Relaxed point defects in Ti2Si3 (Fmmm)

Each is one defect in a periodic cell, named by the atoms that it adds and removes. Nearby atoms may have rearranged, and its site needn't be the most stable one. Unless it was free, the lattice is the bulk crystal's, which may come from another functional.

One Ti vacancy (Si30Ti19), relaxed in r2SCAN:
49
Lattice="-6.8941 -3.5264 -6.02 -6.8941 -3.5264 6.02 -3.447 7.0528 6.02" pbc="T T T"
Si -6.861 -3.452 -3.736
Ti -8.662 -1.758 -3.027
Si -10.338 -3.523 -2.253
Si -6.862 -0.071 -2.298
Si -8.189 -3.5 -1.196
Si -4.801 -0.081 -1.207
Si -8.966 0.01 -1.163
Ti -10.35 -5.075 -0.02
Ti -10.318 -1.966 0.007
Ti -6.881 -1.538 0.004
Ti -6.911 1.556 -0.01
Ti -10.365 1.966 0.007
Si -8.282 -3.518 1.128
Si -4.799 0.021 1.133
Si -2.059 -0.008 1.128
Si -12.443 -3.608 1.2
Si -11.689 -0.019 1.157
Si -8.994 0.019 1.157
Si -8.239 3.608 1.2
Si -10.374 -3.601 2.284
Si -6.891 0.012 2.251
Ti -12.065 -1.796 3.005
Ti -8.625 -1.769 2.997
Ti -5.171 -1.763 3.003
Ti -12.057 1.769 2.997
Ti -8.617 1.796 3.005
Ti -5.175 1.774 3.004
Si -6.926 3.597 3.722
Si -10.341 0 3.761
Si -9.047 -3.553 4.824
Si -8.987 3.608 4.813
Si -15.156 -0.018 4.881
Si -12.447 -0.008 4.855
Si -8.235 0.008 4.855
Si -5.526 0.018 4.881
Si -4.822 3.516 4.857
Ti -6.885 -1.977 6
Ti -10.335 -1.56 5.993
Ti -10.347 1.56 5.993
Ti -6.877 1.971 6.01
Ti -6.907 5.064 6.024
Si -12.488 0.014 7.181
Si -8.194 -0.014 7.181
Si -8.989 3.506 7.153
Si -10.341 0 8.212
Si -6.897 3.515 8.271
Ti -12.02 1.758 9.013
Ti -8.613 1.752 9.024
Si -10.344 3.523 9.787

One Si vacancy (Si29Ti20), relaxed in r2SCAN:
49
Lattice="-6.8941 -3.5264 -6.02 -6.8941 -3.5264 6.02 -3.447 7.0528 6.02" pbc="T T T"
Si -6.892 -3.522 -3.966
Ti -8.548 -1.793 -2.965
Ti -5.224 -1.79 -2.967
Si -6.894 0.044 -2.242
Si -10.184 -3.518 -2.033
Si -6.891 -3.522 -1.605
Si -8.992 -0.019 -1.16
Si -4.79 -0.025 -1.149
Ti -6.892 -1.487 0.036
Ti -6.893 1.577 0.006
Ti -10.338 1.956 -0.045
Ti -10.373 -5.116 0.051
Ti -10.381 -1.924 0.063
Si -8.361 -3.529 0.869
Si -12.437 -3.555 1.195
Si -11.689 0.037 1.194
Si -8.981 0.046 1.174
Si -4.824 0.037 1.178
Si -2.19 0.018 1.209
Si -8.146 3.517 1.211
Si -10.323 -3.537 2.262
Si -6.901 0.032 2.304
Ti -12.062 -1.759 3.027
Ti -8.609 -1.773 2.978
Ti -5.146 -1.748 2.999
Ti -12.007 1.799 3.052
Ti -8.683 1.801 3.055
Ti -5.169 1.767 3.073
Si -6.892 -3.522 3.672
Si -10.337 -0.036 3.778
Si -7.047 3.526 3.987
Si -8.945 -3.522 4.873
Si -15.18 0.004 4.874
Si -12.441 0.034 4.869
Si -8.238 0.027 4.859
Si -5.485 -0.005 4.876
Si -4.851 3.54 4.876
Ti -6.893 -1.948 5.975
Ti -10.338 -1.569 6.026
Ti -10.338 1.494 6.055
Ti -6.85 1.933 6.083
Ti -6.857 5.124 6.072
Si -8.869 3.536 6.889
Si -12.406 -0.029 7.196
Si -8.251 -0.038 7.193
Si -10.329 -0.024 8.325
Si -6.908 3.546 8.284
Ti -12.085 1.757 9.018
Ti -8.622 1.781 8.997
